Relaxed point defects in La3TaO7 (Pnma)

Each is one defect in a periodic cell, named by the atoms that it adds and removes. Nearby atoms may have rearranged, and its site needn't be the most stable one. Unless it was free, the lattice is the bulk crystal's, which may come from another functional.

One interstitial H atom (HLa24O56Ta8, charge +1), loosely relaxed in r2SCAN:
89
Lattice="-7.7563 0 7.6666 -7.7563 0 -7.6666 0 -11.1846 0" pbc="T T T"
O -7.982 -9.763 -7.181
O -7.999 -6.981 -7.153
La -7.701 -2.798 -5.979
Ta -7.754 -8.378 -5.775
O -5.817 -4.296 -5.583
O -5.781 -1.34 -5.562
O -9.682 -8.38 -5.275
O -7.49 -9.764 -4.353
O -7.501 -7.014 -4.326
La -9.699 -10.949 -4.189
La -9.711 -5.798 -4.229
La -5.8 -5.308 -3.468
O -11.383 -1.432 -3.46
La -5.803 -0.262 -3.475
O -11.376 -4.142 -3.412
O -3.619 -4.135 -3.428
O -3.619 -1.413 -3.341
O -8.048 -4.241 -3.204
O -8.035 -1.35 -3.219
O -5.832 -2.785 -2.421
La -7.729 -8.35 -2.21
O -9.745 -6.89 -2.156
O -9.676 -9.839 -2.086
La -11.667 -8.365 -2.144
La -3.885 -8.369 -2.051
Ta -11.622 -2.756 -1.951
Ta -7.742 -2.783 -1.934
Ta -3.866 -2.818 -1.896
O -5.855 -9.849 -1.753
O -13.61 -6.909 -1.788
O -13.531 -9.845 -1.678
O -5.848 -6.901 -1.742
O -9.72 -2.781 -1.423
O -1.955 -2.838 -1.413
O -4.199 -4.32 -0.684
O -11.917 -1.275 -0.708
O -11.936 -4.191 -0.636
La -9.751 -5.236 -0.459
O -4.139 -1.45 -0.512
La -1.948 -5.342 -0.379
O -7.525 -4.184 -0.434
O -7.506 -1.45 -0.432
La -1.936 -0.281 -0.371
La -9.678 -0.229 -0.311
H -9.085 -7.684 0.177
La -5.817 -10.944 0.322
O -8.204 -7.277 0.293
La -13.541 -5.836 0.313
La -13.519 -10.933 0.37
La -5.864 -5.883 0.366
O -3.655 -7.018 0.521
O -3.59 -9.875 0.626
O -11.298 -6.966 0.6
O -11.301 -9.849 0.718
O -8.053 -10.005 0.917
O -5.83 -8.478 1.416
O -13.543 -8.36 1.453
O -9.688 -4.288 1.68
O -1.942 -4.238 1.687
La -7.717 -2.799 1.723
O -1.891 -1.32 1.727
O -9.718 -1.378 1.761
Ta -3.87 -8.411 1.891
Ta -11.62 -8.364 1.956
O -5.759 -4.231 2.034
La -3.848 -2.753 2.038
Ta -7.698 -8.491 2.114
La -11.583 -2.82 2.129
O -5.845 -1.269 2.131
O -9.647 -8.316 2.482
O -7.408 -6.741 2.928
O -4.141 -7.01 3.33
O -11.866 -9.729 3.441
O -4.129 -9.738 3.413
O -11.871 -7.008 3.427
La -9.705 -10.939 3.475
La -9.672 -5.829 3.454
O -7.475 -9.586 3.643
La -5.812 -5.298 4.142
La -5.797 -0.255 4.25
O -8.022 -4.179 4.375
O -8.056 -1.295 4.493
O -5.834 -2.763 5.218
O -9.737 -9.857 5.596
O -9.64 -6.924 5.554
Ta -7.744 -2.788 5.729
La -7.781 -8.443 5.978
O -7.496 -4.168 7.19
O -7.492 -1.445 7.239

One interstitial H atom (HLa24O56Ta8, charge -1), loosely relaxed in r2SCAN:
89
Lattice="-7.7563 0 7.6666 -7.7563 0 -7.6666 0 -11.1846 0" pbc="T T T"
O -8.004 -7.037 -7.31
O -8.018 -9.751 -7.219
La -7.698 -2.786 -5.941
Ta -7.768 -8.366 -5.776
O -5.8 -4.244 -5.566
O -5.841 -1.274 -5.565
O -9.676 -8.34 -5.259
O -7.441 -6.852 -4.578
O -7.484 -9.755 -4.412
La -9.688 -10.882 -4.187
La -9.681 -5.829 -4.198
La -5.787 -5.319 -3.473
O -3.609 -4.113 -3.474
La -5.825 -0.23 -3.468
O -11.372 -4.173 -3.352
O -11.368 -1.422 -3.37
O -3.635 -1.414 -3.415
O -8.032 -4.21 -3.239
O -8.071 -1.292 -3.148
O -5.843 -2.76 -2.445
O -9.744 -9.841 -2.086
La -11.698 -8.352 -2.143
La -3.925 -8.361 -2.127
O -9.693 -6.916 -2.112
Ta -11.631 -2.821 -1.9
Ta -7.743 -2.783 -1.929
Ta -3.857 -2.799 -1.945
O -13.608 -9.814 -1.766
O -13.553 -6.832 -1.765
O -5.821 -9.86 -1.709
La -7.807 -8.42 -1.683
O -5.879 -6.928 -1.745
O -9.716 -2.804 -1.408
O -1.968 -2.801 -1.385
O -4.196 -4.327 -0.792
O -11.92 -4.208 -0.557
O -11.935 -1.354 -0.614
O -4.159 -1.374 -0.617
O -7.508 -4.179 -0.456
La -9.71 -5.343 -0.352
La -1.956 -5.332 -0.384
O -7.493 -1.481 -0.4
La -9.7 -0.281 -0.36
La -1.933 -0.24 -0.374
La -13.577 -10.911 0.331
La -5.827 -10.975 0.38
O -7.999 -9.791 0.377
La -13.575 -5.841 0.359
La -5.859 -5.823 0.372
O -8.049 -7.099 0.487
O -3.593 -9.856 0.646
O -11.339 -6.974 0.604
O -3.608 -6.962 0.574
O -11.355 -9.88 0.65
O -13.553 -8.413 1.389
O -5.808 -8.356 1.426
O -1.909 -4.255 1.724
O -9.824 -4.213 1.678
La -7.683 -2.905 1.719
O -9.636 -1.35 1.724
O -1.844 -1.262 1.738
Ta -7.771 -8.466 1.933
Ta -11.645 -8.402 1.911
Ta -3.891 -8.378 1.889
O -5.467 -4.186 2.01
La -11.611 -2.771 2.059
O -5.793 -1.352 2.126
H -7.579 -5.196 2.207
La -3.758 -2.725 2.16
O -9.682 -8.475 2.406
O -7.451 -10.053 3.036
O -11.908 -9.738 3.422
O -4.129 -9.73 3.403
O -11.87 -7.024 3.378
O -4.132 -7.015 3.376
La -9.61 -5.82 3.396
La -9.704 -10.969 3.465
O -7.506 -7.297 3.486
La -5.891 -5.361 4.029
La -5.83 -0.277 4.201
O -8.064 -1.364 4.509
O -8.082 -4.294 4.571
O -5.845 -2.822 5.232
O -9.751 -6.886 5.531
O -9.703 -9.831 5.55
Ta -7.737 -2.805 5.786
La -7.804 -8.322 5.875
O -7.505 -4.135 7.299
O -7.498 -1.434 7.251

One interstitial H atom (HLa24O56Ta8, atomic moments summing to 0.7 μB), loosely relaxed in r2SCAN:
89
Lattice="-7.7563 0 7.6666 -7.7563 0 -7.6666 0 -11.1846 0" pbc="T T T"
O -8.005 -7.042 -7.287
O -8.014 -9.753 -7.227
La -7.707 -2.787 -5.956
Ta -7.771 -8.38 -5.762
O -5.799 -4.244 -5.57
O -5.816 -1.309 -5.573
O -9.673 -8.363 -5.245
O -7.451 -6.88 -4.543
O -7.477 -9.783 -4.423
La -9.688 -10.916 -4.206
La -9.688 -5.847 -4.194
La -5.814 -5.326 -3.483
La -5.824 -0.25 -3.48
O -11.38 -4.165 -3.391
O -3.627 -4.144 -3.443
O -11.378 -1.442 -3.405
O -3.629 -1.437 -3.427
O -8.044 -4.232 -3.215
O -8.057 -1.322 -3.185
O -5.841 -2.78 -2.439
O -9.723 -9.854 -2.108
La -11.683 -8.387 -2.116
La -3.93 -8.391 -2.137
O -9.698 -6.924 -2.1
Ta -11.622 -2.806 -1.905
Ta -7.741 -2.79 -1.928
Ta -3.86 -2.793 -1.936
O -5.856 -6.933 -1.756
O -5.829 -9.86 -1.733
O -13.609 -9.842 -1.75
La -7.803 -8.41 -1.722
O -13.569 -6.899 -1.723
O -9.716 -2.795 -1.408
O -1.963 -2.8 -1.413
O -4.177 -4.278 -0.7
O -11.918 -4.235 -0.603
O -11.931 -1.347 -0.634
O -4.166 -1.348 -0.648
La -9.698 -5.338 -0.358
La -1.942 -5.335 -0.372
O -7.499 -4.152 -0.435
O -7.501 -1.441 -0.421
La -9.7 -0.261 -0.372
La -1.942 -0.25 -0.36
La -13.577 -10.925 0.345
La -5.795 -5.849 0.319
La -5.808 -10.933 0.358
O -8.001 -9.748 0.396
La -13.572 -5.852 0.38
O -8.01 -7.036 0.464
O -11.353 -9.841 0.609
O -3.585 -9.839 0.642
O -11.334 -6.941 0.637
O -3.586 -6.93 0.634
O -13.551 -8.406 1.398
O -5.797 -8.369 1.413
O -1.919 -4.261 1.73
O -9.719 -4.234 1.721
La -7.71 -2.776 1.7
O -9.668 -1.322 1.717
O -1.917 -1.325 1.732
Ta -11.645 -8.401 1.904
Ta -7.769 -8.42 1.918
Ta -3.892 -8.382 1.914
H -7.549 -5.254 2.131
O -5.723 -4.246 2.082
La -11.596 -2.784 2.086
La -3.807 -2.784 2.145
O -5.785 -1.336 2.097
O -9.675 -8.432 2.414
O -7.453 -9.928 3.125
O -7.489 -7.084 3.346
O -11.889 -9.75 3.404
O -4.126 -9.742 3.411
O -11.886 -7.037 3.398
O -4.129 -7.032 3.416
La -9.692 -10.948 3.47
La -9.702 -5.847 3.464
La -5.818 -5.355 4.187
La -5.821 -0.265 4.194
O -8.043 -1.378 4.449
O -8.055 -4.289 4.505
O -5.839 -2.823 5.239
O -9.706 -9.851 5.558
O -9.744 -6.918 5.557
Ta -7.74 -2.807 5.752
La -7.806 -8.359 5.912
O -7.508 -1.437 7.228
O -7.504 -4.149 7.265
